Relaxed structures: CuIn3P2S2

In CuIn3P2S2, a fraction x of the In atoms was replaced by Ga. Every composition used one cell of 16 atoms with 6 of these sites, and the atoms and the lattice relaxed.

CuIn3P2S2 (P-4m2), relaxed in PBEsol (Quantum ESPRESSO):
{"group": "P-4m2", "cell": {"a": 4.054, "c": 11.183}, "sites": [["Cu", "1a", 0, 0, 0], ["In", "1d", 0, 0, 0.5], ["In", "2f", 0.5, 0.5, 0.2316], ["P", "2g", 0, 0.5, 0.6346], ["S", "2g", 0, 0.5, 0.0994]]}

CuIn3P2S2 (P-4m2), relaxed in SOGGA11 (VASP):
{"group": "P-4m2", "cell": {"a": 4.134, "c": 11.206}, "sites": [["Cu", "1a", 0, 0, 0], ["In", "1d", 0, 0, 0.5], ["In", "2f", 0.5, 0.5, 0.2295], ["P", "2g", 0, 0.5, 0.6356], ["S", "2g", 0, 0.5, 0.0982]]}

Cu2In5GaP4S4 (I-42m), relaxed in PBEsol (Quantum ESPRESSO):
{"group": "I-42m", "cell": {"a": 5.665, "c": 22.221}, "sites": [["Cu", "4e", 0, 0, 0.2478], ["Ga", "2a", 0, 0, 0], ["In", "2b", 0, 0, 0.5], ["In", "8h", 0, 0.5, 0.1315], ["P", "8i", 0.2374, 0.2374, 0.937], ["S", "8i", 0.2467, 0.2467, 0.6988]]}

Cu2In5GaP4S4 (I-42m), relaxed in SOGGA11 (VASP):
{"group": "I-42m", "cell": {"a": 5.743, "c": 22.377}, "sites": [["Cu", "4e", 0, 0, 0.2349], ["Ga", "2a", 0, 0, 0], ["In", "2b", 0, 0, 0.5], ["In", "8h", 0, 0.5, 0.1321], ["P", "8i", 0.2347, 0.2347, 0.9372], ["S", "8i", 0.2329, 0.2329, 0.6995]]}

Cu2In3Ga3P4S4 (I222), relaxed in PBEsol (Quantum ESPRESSO):
{"group": "I222", "cell": {"a": 5.546, "b": 5.568, "c": 21.71}, "sites": [["Cu", "4i", 0, 0, 0.2524], ["Ga", "2c", 0, 0, 0.5], ["Ga", "4j", 0, 0.5, 0.1293], ["In", "2a", 0, 0, 0], ["In", "4j", 0, 0.5, 0.3663], ["P", "8k", 0.2459, 0.2294, 0.566], ["S", "8k", 0.2278, 0.2648, 0.804]]}

Cu2In3Ga3P4S4 (I222), relaxed in SOGGA11 (VASP):
{"group": "I222", "cell": {"a": 5.63, "b": 5.635, "c": 21.722}, "sites": [["Cu", "4i", 0, 0, 0.2609], ["Ga", "2c", 0, 0, 0.5], ["Ga", "4j", 0, 0.5, 0.1272], ["In", "2a", 0, 0, 0], ["In", "4j", 0, 0.5, 0.3625], ["P", "8k", 0.2409, 0.229, 0.5664], ["S", "8k", 0.2111, 0.2617, 0.804]]}

Cu2InGa5P4S4 (I-42m), relaxed in PBEsol (Quantum ESPRESSO):
{"group": "I-42m", "cell": {"a": 5.423, "c": 21.487}, "sites": [["Cu", "4e", 0, 0, 0.2474], ["Ga", "2a", 0, 0, 0], ["Ga", "8h", 0, 0.5, 0.1306], ["In", "2b", 0, 0, 0.5], ["P", "8i", 0.2378, 0.2378, 0.9317], ["S", "8i", 0.2459, 0.2459, 0.6929]]}

Cu2InGa5P4S4 (I-42m), relaxed in SOGGA11 (VASP):
{"group": "I-42m", "cell": {"a": 5.473, "c": 21.64}, "sites": [["Cu", "4e", 0, 0, 0.2396], ["Ga", "2a", 0, 0, 0], ["Ga", "8h", 0, 0.5, 0.1307], ["In", "2b", 0, 0, 0.5], ["P", "8i", 0.2351, 0.2351, 0.9312], ["S", "8i", 0.2356, 0.2356, 0.692]]}

CuGa3P2S2 (P-4m2), relaxed in r2SCAN (VASP):
{"group": "P-4m2", "cell": {"a": 3.803, "c": 10.752}, "sites": [["Cu", "1a", 0, 0, 0], ["Ga", "1d", 0, 0, 0.5], ["Ga", "2f", 0.5, 0.5, 0.2452], ["P", "2g", 0, 0.5, 0.628], ["S", "2g", 0, 0.5, 0.12]]}

CuGa3P2S2 (P-4m2), relaxed in PBEsol (Quantum ESPRESSO):
{"group": "P-4m2", "cell": {"a": 3.789, "c": 10.677}, "sites": [["Cu", "1a", 0, 0, 0], ["Ga", "1d", 0, 0, 0.5], ["Ga", "2f", 0.5, 0.5, 0.2438], ["P", "2g", 0, 0.5, 0.6287], ["S", "2g", 0, 0.5, 0.1172]]}

CuGa3P2S2 (P-4m2), relaxed in SOGGA11 (VASP):
{"group": "P-4m2", "cell": {"a": 3.818, "c": 10.783}, "sites": [["Cu", "1a", 0, 0, 0], ["Ga", "1d", 0, 0, 0.5], ["Ga", "2f", 0.5, 0.5, 0.2451], ["P", "2g", 0, 0.5, 0.6279], ["S", "2g", 0, 0.5, 0.1204]]}
